Relaxed surfaces of Fe7Pt (Im-3m)

Miller indices refer to the conventional cell with roughly a = 5.8 Å. A slab's termination, or an adsorbate's site, needn't be the most stable one. Unless it was free, the lattice is the bulk crystal's, which may come from another functional.

A (110) slab (21 Fe and 3 Pt atoms, net moment 61.1 μB), relaxed in r2SCAN with the first 8 atoms held:
24
Lattice="5.0464 0 0 -1.6821 4.7578 0 0 0 24.5209" pbc="T T F"
Pt 0 0 11.23
Fe 2.523 0 11.23
Fe -0.841 2.379 11.23
Fe 1.682 2.379 11.23
Fe 0.841 1.189 13.291
Fe 3.364 1.189 13.291
Fe 0 3.568 13.291
Fe 2.523 3.568 13.291
Fe 2.523 0 7.076
Fe -0.841 2.379 7.076
Pt 1.682 2.379 7.119
Fe 0 0 7.202
Fe 0.847 1.197 9.158
Fe 3.382 1.177 9.157
Fe -0.018 3.581 9.157
Fe 2.518 3.56 9.158
Fe 0 0 15.347
Fe 2.523 0 15.34
Fe -0.841 2.379 15.34
Pt 1.682 2.379 15.372
Fe 3.353 1.197 17.335
Fe 0.011 3.56 17.335
Fe 0.789 1.116 17.425
Fe 2.575 3.642 17.425

A (100) slab (28 Fe and 4 Pt atoms, net moment 82.4 μB), relaxed in r2SCAN with the first 16 atoms held:
32
Lattice="5.8271 0 0 0 5.8271 0 0 0 24.4174" pbc="T T F"
Fe 0 0 10.024
Fe 2.914 0 10.024
Fe 0 2.914 10.024
Pt 2.914 2.914 10.024
Fe 1.457 1.457 11.48
Fe 4.37 1.457 11.48
Fe 1.457 4.37 11.48
Fe 4.37 4.37 11.48
Pt 0 0 12.937
Fe 2.914 0 12.937
Fe 0 2.914 12.937
Fe 2.914 2.914 12.937
Fe 1.457 1.457 14.394
Fe 4.37 1.457 14.394
Fe 1.457 4.37 14.394
Fe 4.37 4.37 14.394
Pt 0 0 7.084
Fe 2.914 0 7.17
Fe 0 2.914 7.17
Fe 2.914 2.914 7.238
Fe 1.445 1.445 8.53
Fe 4.382 1.445 8.53
Fe 1.445 4.382 8.53
Fe 4.382 4.382 8.53
Fe 0 0 15.806
Fe 2.914 0 15.858
Fe 0 2.914 15.858
Pt 2.914 2.914 15.943
Fe 1.335 1.335 17.239
Fe 4.492 1.335 17.239
Fe 1.335 4.492 17.239
Fe 4.492 4.492 17.239

A (211) slab (35 Fe and 5 Pt atoms, net moment 102.4 μB), relaxed in r2SCAN with the first 16 atoms held:
40
Lattice="5.0464 0 0 0 8.2407 0 0 0 24.925" pbc="T T F"
Fe 0.841 2.06 10.678
Fe 3.364 2.06 10.678
Fe 0.841 6.181 10.678
Fe 3.364 6.181 10.678
Pt 1.682 0 11.868
Fe 4.205 0 11.868
Fe 1.682 4.12 11.868
Fe 4.205 4.12 11.868
Fe 0 2.06 13.057
Fe 2.523 2.06 13.057
Fe 0 6.181 13.057
Fe 2.523 6.181 13.057
Fe 0.841 0 14.247
Fe 3.364 0 14.247
Fe 0.841 4.12 14.247
Pt 3.364 4.12 14.247
Fe 0.708 0 7.13
Fe 0.812 4.12 7.107
Pt 3.211 0 7.174
Fe 3.3 4.12 7.259
Fe 4.247 2.021 8.22
Fe 4.247 6.22 8.22
Fe 1.707 2.085 8.258
Fe 1.707 6.156 8.258
Fe 0.031 0 9.478
Fe 2.526 0 9.484
Fe 2.52 4.12 9.502
Pt 5.041 4.12 9.482
Fe 1.706 2.056 15.424
Fe 4.236 2.052 15.423
Fe 1.706 6.185 15.424
Fe 4.236 6.189 15.423
Fe 5.021 4.12 16.626
Pt 0.013 0 16.72
Fe 2.52 0 16.662
Fe 2.488 4.12 16.689
Fe 3.538 2.106 17.647
Fe 3.538 6.134 17.647
Fe 1.075 2.145 17.72
Fe 1.075 6.096 17.72

A (310) slab (42 Fe and 6 Pt atoms, net moment 124.2 μB), relaxed in r2SCAN with the first 16 atoms held:
48
Lattice="5.8271 0 0 -2.9135 9.2134 0 0 0 24.3548" pbc="T T F"
Fe 1.457 1.843 10.795
Fe 4.37 1.843 10.795
Fe 0 6.449 10.795
Fe 2.914 6.449 10.795
Fe 0 0 11.717
Pt 2.914 0 11.717
Fe -1.457 4.607 11.717
Fe 1.457 4.607 11.717
Fe 0 2.764 12.638
Fe 2.914 2.764 12.638
Fe -1.457 7.371 12.638
Fe 1.457 7.371 12.638
Fe 1.457 0.921 13.559
Fe 4.37 0.921 13.559
Fe 0 5.528 13.559
Pt 2.914 5.528 13.559
Fe 2.914 4.726 7.246
Fe 1.513 0.096 7.256
Fe 4.314 0.096 7.256
Fe 0 4.65 7.256
Pt 2.914 7.396 7.941
Fe 1.52 2.753 7.964
Fe 4.307 2.753 7.964
Fe 0 7.371 8.024
Fe 2.914 0.932 8.976
Fe 0 0.957 8.951
Fe -1.457 5.552 8.961
Fe 1.457 5.552 8.961
Pt 0 3.671 9.867
Fe 2.914 3.679 9.872
Fe -1.479 8.275 9.852
Fe 1.479 8.275 9.852
Fe 1.438 3.67 14.466
Fe 4.389 3.67 14.466
Fe 0 8.318 14.483
Fe 2.914 8.294 14.5
Fe 2.914 1.835 15.423
Fe -1.452 6.456 15.404
Fe 1.452 6.456 15.404
Pt 0 1.805 15.471
Fe 0 4.639 16.346
Fe 2.914 4.639 16.268
Fe -1.475 9.142 16.394
Fe 1.475 9.142 16.394
Fe 1.549 2.832 17.147
Fe 4.278 2.832 17.147
Fe 2.914 7.167 17.165
Pt 0 7.325 17.228

A (321) slab (49 Fe and 7 Pt atoms, net moment 143.7 μB), relaxed in r2SCAN with the first 20 atoms held:
56
Lattice="5.0464 0 0 -1.6821 12.5879 0 0 0 25.1215" pbc="T T F"
Fe 1.682 0.899 11.003
Fe 4.205 0.899 11.003
Fe 0.841 7.193 11.003
Pt 3.364 7.193 11.003
Fe 1.682 4.945 11.782
Fe 4.205 4.945 11.782
Fe 0.841 11.239 11.782
Fe 3.364 11.239 11.782
Pt 0 2.697 12.561
Fe 2.523 2.697 12.561
Fe -0.841 8.991 12.561
Fe 1.682 8.991 12.561
Fe 0.841 0.45 13.339
Fe 3.364 0.45 13.339
Fe 0 6.744 13.339
Fe 2.523 6.744 13.339
Fe 0.841 4.496 14.118
Fe 3.364 4.496 14.118
Pt 0 10.79 14.118
Fe 2.523 10.79 14.118
Fe 2.506 12.134 7.122
Fe -0.06 12.112 7.283
Fe 4.081 3.618 7.909
Fe 0.8 9.823 7.897
Pt 1.54 3.6 7.957
Fe 3.359 9.949 7.966
Fe 0.025 1.351 8.629
Fe 2.564 1.413 8.606
Fe -0.812 7.699 8.623
Fe 1.68 7.647 8.717
Fe 0.039 5.428 9.421
Fe 2.577 5.402 9.358
Pt 1.669 11.703 9.444
Fe -0.847 11.714 9.482
Fe 0.843 3.154 10.222
Fe 3.391 3.158 10.216
Fe 0.002 9.439 10.226
Fe 2.523 9.452 10.238
Fe 1.683 2.266 14.901
Fe 4.213 2.25 14.906
Fe 0.865 8.537 14.88
Fe 3.384 8.537 14.884
Fe 2.564 0.006 15.657
Fe 4.167 6.272 15.722
Fe -1.632 12.578 15.656
Pt 1.658 6.27 15.761
Fe 0.034 4.016 16.386
Fe 2.567 4.034 16.498
Fe -0.877 10.324 16.513
Fe 1.658 10.338 16.458
Fe 0.157 8.165 17.076
Fe 0.907 1.79 17.238
Pt 3.434 1.77 17.213
Fe 2.737 8.191 17.158
Fe 0.188 12.105 17.83
Fe 2.769 12.071 17.902
